Tetragonal Zn5CrCo2O8 from first principles

Zn5CrCo2O8 was modelled from Mg5CuNi2O8 (P4/mmm; itself a constructed crystal) by replacing Cu by Cr, then replacing Mg by Zn, then replacing Ni by Co.

Structure relaxed by PBEsol in a DFT program. Relaxed separately: the machine-learned potential SevenNet-l3i5 and r2SCAN.

Computing times, on virtual CPUs of a shared AMD EPYC server
Method | k-points | One run
PBEsol | 8×8×4 | 96 s on 1 CPU
r2SCAN | 8×8×4 | 2 min on 1 CPU
SevenNet-l3i5 | n/a | 1 s on 1 CPU
One run is the wall time to compute the 16-atom cell from scratch, at fixed geometry with those k-points, plus any analysis of its bands, orbitals and charges, which differs between methods.

PBEsol often misses the gap of magnetic compounds like this one. Bulk Zn5CrCo2O8 was computed with parallel spins. At its relaxed geometry under PBEsol, the lower of two antiparallel starts ends about 20 meV per magnetic atom higher, and no other order was tried.

The crystal is tetragonal (P4/mmm). Its primitive cell in extended XYZ format, in Å:
16
Lattice="4.2076 0 0 0 4.2076 0 0 0 8.6589" pbc="T T T"
O 0 2.104 4.329
O 2.104 0 4.329
O 0 2.104 0
O 2.104 0 0
O 0 0 2.008
O 0 0 6.651
O 2.104 2.104 2.125
O 2.104 2.104 6.534
Zn 2.104 2.104 0
Zn 0 2.104 2.233
Zn 0 2.104 6.425
Zn 2.104 0 2.233
Zn 2.104 0 6.425
Co 0 0 4.329
Co 2.104 2.104 4.329
Cr 0 0 0

Property | PBEsol | SevenNet-l3i5 | r2SCAN
Formation energy (eV/atom) | −1.136 | n/a | −1.446
Spin moment per atom (μB) | 0.54 | n/a | 0.55
Volume per atom (Å³) | 9.58 | 10.17 | 9.68
Bulk modulus (GPa) | 188 | 176 | 193

It has no band gap in PBEsol, and the states at the Fermi level are mainly Co d. The hybrid HSE06 in a DFT program has no result, as its electronic state failed the program's own checks. PBEsol+DMFT in the program w2dynamics has no result, as its self-consistent loop didn't settle.

At 0 K, PBEsol finds it unstable, with imaginary vibration at the zone centre (down to 147i cm⁻¹), though r2SCAN finds no imaginary vibration at the zone centre.